Relaxed surfaces of Co3NiSi10 (P-3m1)

Miller indices refer to the conventional cell with roughly a = 3.8 Å, c = 30.6 Å. A slab's termination, or an adsorbate's site, needn't be the most stable one. Unless it was free, the lattice is the bulk crystal's, which may come from another functional.

A (0001) slab (6 Co, 2 Ni and 20 Si atoms), relaxed in r2SCAN:
28
Lattice="3.7685 0 0 -1.8842 3.2636 0 0 0 42.2242" pbc="T T F"
Si 0 0 7.047
Si 0 2.176 8.035
Si 0 0 9.617
Co 0 2.176 10.348
Si 1.884 1.088 11.082
Si 0 2.176 12.632
Ni 1.884 1.088 13.426
Si 0 0 14.231
Si 1.884 1.088 15.792
Co 0 0 16.489
Si 0 2.176 17.29
Si 0 0 18.81
Co 0 2.176 19.575
Si 1.884 1.088 20.347
Si 0 2.176 21.878
Co 1.884 1.088 22.65
Si 0 0 23.414
Si 1.884 1.088 24.934
Co 0 0 25.735
Si 0 2.176 26.432
Si 0 0 27.993
Ni 0 2.176 28.798
Si 1.884 1.088 29.592
Si 0 2.176 31.142
Co 1.884 1.088 31.876
Si 0 0 32.607
Si 1.884 1.088 34.189
Si 0 0 35.177

A (0001) slab with H added as an adsorbate (18 Co, 1 H, 6 Ni and 60 Si atoms), relaxed in r2SCAN with the first 72 atoms held:
85
Lattice="0 6.5272 0 -5.6527 3.2636 0 0 0 42.2242" pbc="T T F"
Si 0 0 5.797
Si -1.884 3.264 5.797
Si -3.768 6.527 5.797
Si -3.768 2.176 6.785
Si 0 2.176 6.785
Si -1.884 5.439 6.785
Si 0 0 8.367
Si -1.884 3.264 8.367
Si -3.768 6.527 8.367
Co -3.768 2.176 9.098
Co 0 2.176 9.098
Co -1.884 5.439 9.098
Si -1.884 1.088 9.832
Si -3.768 4.351 9.832
Si 0 4.351 9.832
Si -3.768 2.176 11.382
Si 0 2.176 11.382
Si -1.884 5.439 11.382
Ni -1.884 1.088 12.176
Ni -3.768 4.351 12.176
Ni 0 4.351 12.176
Si 0 0 12.981
Si -1.884 3.264 12.981
Si -3.768 6.527 12.981
Si -1.884 1.088 14.542
Si -3.768 4.351 14.542
Si 0 4.351 14.542
Co 0 0 15.239
Co -1.884 3.264 15.239
Co -3.768 6.527 15.239
Si -3.768 2.176 16.04
Si 0 2.176 16.04
Si -1.884 5.439 16.04
Si 0 0 17.56
Si -1.884 3.264 17.56
Si -3.768 6.527 17.56
Co -3.768 2.176 18.325
Co 0 2.176 18.325
Co -1.884 5.439 18.325
Si -1.884 1.088 19.097
Si -3.768 4.351 19.097
Si 0 4.351 19.097
Si -3.768 2.176 20.628
Si 0 2.176 20.628
Si -1.884 5.439 20.628
Co -1.884 1.088 21.4
Co -3.768 4.351 21.4
Co 0 4.351 21.4
Si 0 0 22.164
Si -1.884 3.264 22.164
Si -3.768 6.527 22.164
Si -1.884 1.088 23.684
Si -3.768 4.351 23.684
Si 0 4.351 23.684
Co 0 0 24.485
Co -1.884 3.264 24.485
Co -3.768 6.527 24.485
Si -3.768 2.176 25.182
Si 0 2.176 25.182
Si -1.884 5.439 25.182
Si 0 0 26.743
Si -1.884 3.264 26.743
Si -3.768 6.527 26.743
Ni -3.768 2.176 27.548
Ni 0 2.176 27.548
Ni -1.884 5.439 27.548
Si -1.884 1.088 28.342
Si -3.768 4.351 28.342
Si 0 4.351 28.342
Si -3.768 2.176 29.892
Si 0 2.176 29.892
Si -1.884 5.439 29.892
Co -1.884 1.091 30.664
Co -3.766 4.35 30.664
Co -0.002 4.35 30.664
Si -1.884 3.264 31.177
Si 0 0 31.393
Si -3.768 6.527 31.393
Si -3.771 4.353 32.976
Si -5.65 7.617 32.976
Si -1.884 7.612 32.976
Si -1.884 3.264 33.916
Si 0 0 33.973
Si -3.768 6.527 33.973
H -1.884 3.264 35.41

A (0001) slab with S added as an adsorbate (18 Co, 6 Ni, 1 S and 60 Si atoms), relaxed in r2SCAN with the first 72 atoms held:
85
Lattice="0 6.5272 0 -5.6527 3.2636 0 0 0 42.2242" pbc="T T F"
Si 0 0 5.797
Si -1.884 3.264 5.797
Si -3.768 6.527 5.797
Si -3.768 2.176 6.785
Si 0 2.176 6.785
Si -1.884 5.439 6.785
Si 0 0 8.367
Si -1.884 3.264 8.367
Si -3.768 6.527 8.367
Co -3.768 2.176 9.098
Co 0 2.176 9.098
Co -1.884 5.439 9.098
Si -1.884 1.088 9.832
Si -3.768 4.351 9.832
Si 0 4.351 9.832
Si -3.768 2.176 11.382
Si 0 2.176 11.382
Si -1.884 5.439 11.382
Ni -1.884 1.088 12.176
Ni -3.768 4.351 12.176
Ni 0 4.351 12.176
Si 0 0 12.981
Si -1.884 3.264 12.981
Si -3.768 6.527 12.981
Si -1.884 1.088 14.542
Si -3.768 4.351 14.542
Si 0 4.351 14.542
Co 0 0 15.239
Co -1.884 3.264 15.239
Co -3.768 6.527 15.239
Si -3.768 2.176 16.04
Si 0 2.176 16.04
Si -1.884 5.439 16.04
Si 0 0 17.56
Si -1.884 3.264 17.56
Si -3.768 6.527 17.56
Co -3.768 2.176 18.325
Co 0 2.176 18.325
Co -1.884 5.439 18.325
Si -1.884 1.088 19.097
Si -3.768 4.351 19.097
Si 0 4.351 19.097
Si -3.768 2.176 20.628
Si 0 2.176 20.628
Si -1.884 5.439 20.628
Co -1.884 1.088 21.4
Co -3.768 4.351 21.4
Co 0 4.351 21.4
Si 0 0 22.164
Si -1.884 3.264 22.164
Si -3.768 6.527 22.164
Si -1.884 1.088 23.684
Si -3.768 4.351 23.684
Si 0 4.351 23.684
Co 0 0 24.485
Co -1.884 3.264 24.485
Co -3.768 6.527 24.485
Si -3.768 2.176 25.182
Si 0 2.176 25.182
Si -1.884 5.439 25.182
Si 0 0 26.743
Si -1.884 3.264 26.743
Si -3.768 6.527 26.743
Ni -3.768 2.176 27.548
Ni 0 2.176 27.548
Ni -1.884 5.439 27.548
Si -1.884 1.088 28.342
Si -3.768 4.351 28.342
Si 0 4.351 28.342
Si -3.768 2.176 29.892
Si 0 2.176 29.892
Si -1.884 5.439 29.892
Co -3.77 4.334 30.586
Co -5.636 7.588 30.602
Co -1.881 1.089 30.756
Si -5.626 3.248 31.279
Si -1.91 3.295 31.402
Si -3.774 6.518 31.379
Si -0.106 4.529 32.825
Si -3.876 4.691 32.933
Si -2.121 1.348 33.141
Si -0.096 0.264 33.859
Si -2.026 3.631 33.931
Si -4.126 7.339 34.423
S -4.907 9.156 35.614

A (0001) slab with S added as an adsorbate (18 Co, 6 Ni, 1 S and 60 Si atoms), relaxed in r2SCAN with the first 72 atoms held:
85
Lattice="0 6.5272 0 -5.6527 3.2636 0 0 0 42.2242" pbc="T T F"
Si 0 0 5.797
Si -1.884 3.264 5.797
Si -3.768 6.527 5.797
Si -3.768 2.176 6.785
Si 0 2.176 6.785
Si -1.884 5.439 6.785
Si 0 0 8.367
Si -1.884 3.264 8.367
Si -3.768 6.527 8.367
Co -3.768 2.176 9.098
Co 0 2.176 9.098
Co -1.884 5.439 9.098
Si -1.884 1.088 9.832
Si -3.768 4.351 9.832
Si 0 4.351 9.832
Si -3.768 2.176 11.382
Si 0 2.176 11.382
Si -1.884 5.439 11.382
Ni -1.884 1.088 12.176
Ni -3.768 4.351 12.176
Ni 0 4.351 12.176
Si 0 0 12.981
Si -1.884 3.264 12.981
Si -3.768 6.527 12.981
Si -1.884 1.088 14.542
Si -3.768 4.351 14.542
Si 0 4.351 14.542
Co 0 0 15.239
Co -1.884 3.264 15.239
Co -3.768 6.527 15.239
Si -3.768 2.176 16.04
Si 0 2.176 16.04
Si -1.884 5.439 16.04
Si 0 0 17.56
Si -1.884 3.264 17.56
Si -3.768 6.527 17.56
Co -3.768 2.176 18.325
Co 0 2.176 18.325
Co -1.884 5.439 18.325
Si -1.884 1.088 19.097
Si -3.768 4.351 19.097
Si 0 4.351 19.097
Si -3.768 2.176 20.628
Si 0 2.176 20.628
Si -1.884 5.439 20.628
Co -1.884 1.088 21.4
Co -3.768 4.351 21.4
Co 0 4.351 21.4
Si 0 0 22.164
Si -1.884 3.264 22.164
Si -3.768 6.527 22.164
Si -1.884 1.088 23.684
Si -3.768 4.351 23.684
Si 0 4.351 23.684
Co 0 0 24.485
Co -1.884 3.264 24.485
Co -3.768 6.527 24.485
Si -3.768 2.176 25.182
Si 0 2.176 25.182
Si -1.884 5.439 25.182
Si 0 0 26.743
Si -1.884 3.264 26.743
Si -3.768 6.527 26.743
Ni -3.768 2.176 27.548
Ni 0 2.176 27.548
Ni -1.884 5.439 27.548
Si -1.884 1.088 28.342
Si -3.768 4.351 28.342
Si 0 4.351 28.342
Si -3.768 2.176 29.892
Si 0 2.176 29.892
Si -1.884 5.439 29.892
Co -1.874 1.082 30.647
Co -3.778 4.346 30.646
Co 0 4.363 30.647
Si -5.652 3.264 31.246
Si -1.885 3.263 31.404
Si -3.769 6.527 31.404
Si -3.78 4.345 32.966
Si -0.004 4.357 32.97
Si -1.881 7.608 32.97
Si -1.89 3.261 33.955
Si -3.774 6.524 33.955
Si -0.006 6.524 34.064
S -5.645 3.268 36.052

A (0001) slab (18 Co, 6 Ni and 60 Si atoms), relaxed in r2SCAN with the first 72 atoms held:
84
Lattice="0 6.5272 0 -5.6527 3.2636 0 0 0 42.2242" pbc="T T F"
Si 0 0 5.797
Si -1.884 3.264 5.797
Si -3.768 6.527 5.797
Si -3.768 2.176 6.785
Si 0 2.176 6.785
Si -1.884 5.439 6.785
Si 0 0 8.367
Si -1.884 3.264 8.367
Si -3.768 6.527 8.367
Co -3.768 2.176 9.098
Co 0 2.176 9.098
Co -1.884 5.439 9.098
Si -1.884 1.088 9.832
Si -3.768 4.351 9.832
Si 0 4.351 9.832
Si -3.768 2.176 11.382
Si 0 2.176 11.382
Si -1.884 5.439 11.382
Ni -1.884 1.088 12.176
Ni -3.768 4.351 12.176
Ni 0 4.351 12.176
Si 0 0 12.981
Si -1.884 3.264 12.981
Si -3.768 6.527 12.981
Si -1.884 1.088 14.542
Si -3.768 4.351 14.542
Si 0 4.351 14.542
Co 0 0 15.239
Co -1.884 3.264 15.239
Co -3.768 6.527 15.239
Si -3.768 2.176 16.04
Si 0 2.176 16.04
Si -1.884 5.439 16.04
Si 0 0 17.56
Si -1.884 3.264 17.56
Si -3.768 6.527 17.56
Co -3.768 2.176 18.325
Co 0 2.176 18.325
Co -1.884 5.439 18.325
Si -1.884 1.088 19.097
Si -3.768 4.351 19.097
Si 0 4.351 19.097
Si -3.768 2.176 20.628
Si 0 2.176 20.628
Si -1.884 5.439 20.628
Co -1.884 1.088 21.4
Co -3.768 4.351 21.4
Co 0 4.351 21.4
Si 0 0 22.164
Si -1.884 3.264 22.164
Si -3.768 6.527 22.164
Si -1.884 1.088 23.684
Si -3.768 4.351 23.684
Si 0 4.351 23.684
Co 0 0 24.485
Co -1.884 3.264 24.485
Co -3.768 6.527 24.485
Si -3.768 2.176 25.182
Si 0 2.176 25.182
Si -1.884 5.439 25.182
Si 0 0 26.743
Si -1.884 3.264 26.743
Si -3.768 6.527 26.743
Ni -3.768 2.176 27.548
Ni 0 2.176 27.548
Ni -1.884 5.439 27.548
Si -1.884 1.088 28.342
Si -3.768 4.351 28.342
Si 0 4.351 28.342
Si -3.768 2.176 29.892
Si 0 2.176 29.892
Si -1.884 5.439 29.892
Co -1.885 1.089 30.63
Co 0 4.35 30.63
Co -3.767 4.352 30.63
Si 0 0 31.366
Si -1.884 3.264 31.364
Si -3.768 6.527 31.364
Si -1.884 1.091 32.94
Si -3.771 4.35 32.938
Si -5.65 7.614 32.94
Si -1.884 3.268 33.932
Si -3.765 6.525 33.932
Si -0.003 6.525 33.938

A (0001) slab (18 Co, 6 Ni and 60 Si atoms), relaxed in HSE06+D4 with the first 72 atoms held:
84
Lattice="0 6.5272 0 -5.6527 3.2636 0 0 0 42.2242" pbc="T T F"
Si 0 0 5.797
Si -1.884 3.264 5.797
Si -3.768 6.527 5.797
Si -3.768 2.176 6.785
Si 0 2.176 6.785
Si -1.884 5.439 6.785
Si 0 0 8.367
Si -1.884 3.264 8.367
Si -3.768 6.527 8.367
Co -3.768 2.176 9.098
Co 0 2.176 9.098
Co -1.884 5.439 9.098
Si -1.884 1.088 9.832
Si -3.768 4.351 9.832
Si 0 4.351 9.832
Si -3.768 2.176 11.382
Si 0 2.176 11.382
Si -1.884 5.439 11.382
Ni -1.884 1.088 12.176
Ni -3.768 4.351 12.176
Ni 0 4.351 12.176
Si 0 0 12.981
Si -1.884 3.264 12.981
Si -3.768 6.527 12.981
Si -1.884 1.088 14.542
Si -3.768 4.351 14.542
Si 0 4.351 14.542
Co 0 0 15.239
Co -1.884 3.264 15.239
Co -3.768 6.527 15.239
Si -3.768 2.176 16.04
Si 0 2.176 16.04
Si -1.884 5.439 16.04
Si 0 0 17.56
Si -1.884 3.264 17.56
Si -3.768 6.527 17.56
Co -3.768 2.176 18.325
Co 0 2.176 18.325
Co -1.884 5.439 18.325
Si -1.884 1.088 19.097
Si -3.768 4.351 19.097
Si 0 4.351 19.097
Si -3.768 2.176 20.628
Si 0 2.176 20.628
Si -1.884 5.439 20.628
Co -1.884 1.088 21.4
Co -3.768 4.351 21.4
Co 0 4.351 21.4
Si 0 0 22.164
Si -1.884 3.264 22.164
Si -3.768 6.527 22.164
Si -1.884 1.088 23.684
Si -3.768 4.351 23.684
Si 0 4.351 23.684
Co 0 0 24.485
Co -1.884 3.264 24.485
Co -3.768 6.527 24.485
Si -3.768 2.176 25.182
Si 0 2.176 25.182
Si -1.884 5.439 25.182
Si 0 0 26.743
Si -1.884 3.264 26.743
Si -3.768 6.527 26.743
Ni -3.768 2.176 27.548
Ni 0 2.176 27.548
Ni -1.884 5.439 27.548
Si -1.884 1.088 28.342
Si -3.768 4.351 28.342
Si 0 4.351 28.342
Si -3.768 2.176 29.892
Si 0 2.176 29.892
Si -1.884 5.439 29.892
Co -1.884 1.088 30.593
Co -3.768 4.351 30.593
Co 0 4.351 30.593
Si 0 0 31.298
Si -1.884 3.264 31.298
Si -3.768 6.527 31.298
Si -1.884 1.088 32.883
Si -3.768 4.351 32.883
Si 0 4.351 32.883
Si 0 0 33.855
Si -1.884 3.264 33.855
Si -3.768 6.527 33.855

A (0001) slab with H added as an adsorbate (18 Co, 1 H, 6 Ni and 60 Si atoms), relaxed in HSE06+D4 with the first 72 atoms held:
85
Lattice="0 6.5272 0 -5.6527 3.2636 0 0 0 42.2242" pbc="T T F"
Si 0 0 5.797
Si -1.884 3.264 5.797
Si -3.768 6.527 5.797
Si -3.768 2.176 6.785
Si 0 2.176 6.785
Si -1.884 5.439 6.785
Si 0 0 8.367
Si -1.884 3.264 8.367
Si -3.768 6.527 8.367
Co -3.768 2.176 9.098
Co 0 2.176 9.098
Co -1.884 5.439 9.098
Si -1.884 1.088 9.832
Si -3.768 4.351 9.832
Si 0 4.351 9.832
Si -3.768 2.176 11.382
Si 0 2.176 11.382
Si -1.884 5.439 11.382
Ni -1.884 1.088 12.176
Ni -3.768 4.351 12.176
Ni 0 4.351 12.176
Si 0 0 12.981
Si -1.884 3.264 12.981
Si -3.768 6.527 12.981
Si -1.884 1.088 14.542
Si -3.768 4.351 14.542
Si 0 4.351 14.542
Co 0 0 15.239
Co -1.884 3.264 15.239
Co -3.768 6.527 15.239
Si -3.768 2.176 16.04
Si 0 2.176 16.04
Si -1.884 5.439 16.04
Si 0 0 17.56
Si -1.884 3.264 17.56
Si -3.768 6.527 17.56
Co -3.768 2.176 18.325
Co 0 2.176 18.325
Co -1.884 5.439 18.325
Si -1.884 1.088 19.097
Si -3.768 4.351 19.097
Si 0 4.351 19.097
Si -3.768 2.176 20.628
Si 0 2.176 20.628
Si -1.884 5.439 20.628
Co -1.884 1.088 21.4
Co -3.768 4.351 21.4
Co 0 4.351 21.4
Si 0 0 22.164
Si -1.884 3.264 22.164
Si -3.768 6.527 22.164
Si -1.884 1.088 23.684
Si -3.768 4.351 23.684
Si 0 4.351 23.684
Co 0 0 24.485
Co -1.884 3.264 24.485
Co -3.768 6.527 24.485
Si -3.768 2.176 25.182
Si 0 2.176 25.182
Si -1.884 5.439 25.182
Si 0 0 26.743
Si -1.884 3.264 26.743
Si -3.768 6.527 26.743
Ni -3.768 2.176 27.548
Ni 0 2.176 27.548
Ni -1.884 5.439 27.548
Si -1.884 1.088 28.342
Si -3.768 4.351 28.342
Si 0 4.351 28.342
Si -3.768 2.176 29.892
Si 0 2.176 29.892
Si -1.884 5.439 29.892
Co -1.884 1.097 30.628
Co -3.761 4.347 30.628
Co -0.007 4.347 30.628
Si -1.884 3.264 31.126
Si 0 0 31.332
Si -3.768 6.527 31.332
Si -1.884 1.09 32.917
Si -3.767 4.351 32.917
Si -0.002 4.351 32.917
Si 0 0 33.912
Si -1.884 3.264 33.858
Si -3.768 6.527 33.912
H -1.884 3.264 35.349

A (0001) slab with S added as an adsorbate (18 Co, 6 Ni, 1 S and 60 Si atoms), relaxed in HSE06+D4 with the first 72 atoms held:
85
Lattice="0 6.5272 0 -5.6527 3.2636 0 0 0 42.2242" pbc="T T F"
Si 0 0 5.797
Si -1.884 3.264 5.797
Si -3.768 6.527 5.797
Si -3.768 2.176 6.785
Si 0 2.176 6.785
Si -1.884 5.439 6.785
Si 0 0 8.367
Si -1.884 3.264 8.367
Si -3.768 6.527 8.367
Co -3.768 2.176 9.098
Co 0 2.176 9.098
Co -1.884 5.439 9.098
Si -1.884 1.088 9.832
Si -3.768 4.351 9.832
Si 0 4.351 9.832
Si -3.768 2.176 11.382
Si 0 2.176 11.382
Si -1.884 5.439 11.382
Ni -1.884 1.088 12.176
Ni -3.768 4.351 12.176
Ni 0 4.351 12.176
Si 0 0 12.981
Si -1.884 3.264 12.981
Si -3.768 6.527 12.981
Si -1.884 1.088 14.542
Si -3.768 4.351 14.542
Si 0 4.351 14.542
Co 0 0 15.239
Co -1.884 3.264 15.239
Co -3.768 6.527 15.239
Si -3.768 2.176 16.04
Si 0 2.176 16.04
Si -1.884 5.439 16.04
Si 0 0 17.56
Si -1.884 3.264 17.56
Si -3.768 6.527 17.56
Co -3.768 2.176 18.325
Co 0 2.176 18.325
Co -1.884 5.439 18.325
Si -1.884 1.088 19.097
Si -3.768 4.351 19.097
Si 0 4.351 19.097
Si -3.768 2.176 20.628
Si 0 2.176 20.628
Si -1.884 5.439 20.628
Co -1.884 1.088 21.4
Co -3.768 4.351 21.4
Co 0 4.351 21.4
Si 0 0 22.164
Si -1.884 3.264 22.164
Si -3.768 6.527 22.164
Si -1.884 1.088 23.684
Si -3.768 4.351 23.684
Si 0 4.351 23.684
Co 0 0 24.485
Co -1.884 3.264 24.485
Co -3.768 6.527 24.485
Si -3.768 2.176 25.182
Si 0 2.176 25.182
Si -1.884 5.439 25.182
Si 0 0 26.743
Si -1.884 3.264 26.743
Si -3.768 6.527 26.743
Ni -3.768 2.176 27.548
Ni 0 2.176 27.548
Ni -1.884 5.439 27.548
Si -1.884 1.088 28.342
Si -3.768 4.351 28.342
Si 0 4.351 28.342
Si -3.768 2.176 29.892
Si 0 2.176 29.892
Si -1.884 5.439 29.892
Co -3.769 4.326 30.548
Co -5.637 7.587 30.558
Co -1.879 1.089 30.701
Si -5.628 9.774 31.229
Si -1.9 3.292 31.325
Si -3.77 6.522 31.306
Si -0.127 4.558 32.752
Si -3.887 4.749 32.868
Si -2.145 1.392 33.051
Si -0.12 0.341 33.745
Si -2.051 3.678 33.86
Si -4.14 7.379 34.32
S -4.92 9.203 35.47
